Relaxed structures: Be(0001) on La2O3(0001) (A-type sesquioxide structure)

The metal film is strained to fit the substrate, and the learned potential PET-MAD placed it. DFT then relaxed the substrate's upper half and the film's two nearest planes, with the rest of the film rigid.

The substrate's slab alone (16 La and 24 O atoms), relaxed in r2SCAN+rVV10:
40
Lattice="7.8573 0 0 -3.9287 6.8046 0 0 0 29.3534" pbc="T T F"
O 0.005 2.272 5.5
O 3.934 2.272 5.5
O -1.959 5.675 5.5
O 1.97 5.675 5.5
La 1.982 1.147 6.103
La 5.91 1.147 6.103
La 0.017 4.549 6.103
La 3.946 4.549 6.103
O 1.945 3.388 7.605
O 5.874 3.388 7.605
O -0.019 6.79 7.605
O 3.91 6.79 7.605
La 0.004 2.271 9.084
La 3.933 2.271 9.084
La -1.96 5.673 9.084
La 1.968 5.673 9.084
O 1.964 1.134 9.743
O 5.893 1.134 9.743
O 0 4.536 9.743
O 3.929 4.536 9.743
O 0 2.268 11.527
O 3.929 2.268 11.527
O -1.964 5.671 11.527
O 1.964 5.671 11.527
La 1.965 1.132 12.183
La 5.894 1.132 12.183
La 0.001 4.534 12.183
La 3.929 4.534 12.183
O 3.924 0.007 13.665
O 7.852 0.007 13.665
O 1.959 3.409 13.665
O 5.888 3.409 13.665
La -0.002 2.256 15.169
La 3.927 2.256 15.169
La -1.966 5.658 15.169
La 1.963 5.658 15.169
O 1.961 1.128 15.773
O 5.89 1.128 15.773
O -0.003 4.53 15.773
O 3.925 4.53 15.773

The strained film alone (52 Be atoms), relaxed in r2SCAN+rVV10:
52
Lattice="7.8573 0 0 -3.9287 6.8046 0 0 0 29.3534" pbc="T T F"
Be 4.354 0.38 17.866
Be 6.47 0.903 17.866
Be 0.728 1.427 17.866
Be 2.843 1.95 17.866
Be 4.959 2.473 17.866
Be -0.783 2.997 17.866
Be 1.332 3.52 17.866
Be 3.447 4.044 17.866
Be -2.294 4.567 17.866
Be -0.179 5.091 17.866
Be 1.936 5.614 17.866
Be 4.052 6.137 17.866
Be -1.69 6.661 17.866
Be 1.033 0.195 19.734
Be 3.148 0.719 19.734
Be 5.264 1.242 19.734
Be -0.478 1.766 19.734
Be 1.637 2.289 19.734
Be 3.753 2.813 19.734
Be 5.868 3.336 19.734
Be 0.126 3.859 19.734
Be 2.242 4.383 19.734
Be 4.357 4.906 19.734
Be -1.385 5.43 19.734
Be 0.731 5.953 19.734
Be 2.846 6.477 19.734
Be 4.353 0.369 21.57
Be 6.468 0.893 21.57
Be 0.726 1.416 21.57
Be 2.842 1.94 21.57
Be 4.957 2.463 21.57
Be -0.785 2.987 21.57
Be 1.331 3.51 21.57
Be 3.446 4.033 21.57
Be -2.296 4.557 21.57
Be -0.18 5.08 21.57
Be 1.935 5.604 21.57
Be 4.051 6.127 21.57
Be -1.691 6.651 21.57
Be 1.029 0.195 23.355
Be 3.144 0.718 23.355
Be 5.259 1.242 23.355
Be -0.482 1.765 23.355
Be 1.633 2.289 23.355
Be 3.748 2.812 23.355
Be 5.864 3.335 23.355
Be 0.122 3.859 23.355
Be 2.237 4.382 23.355
Be 4.353 4.906 23.355
Be -1.389 5.429 23.355
Be 0.726 5.953 23.355
Be 2.842 6.476 23.355
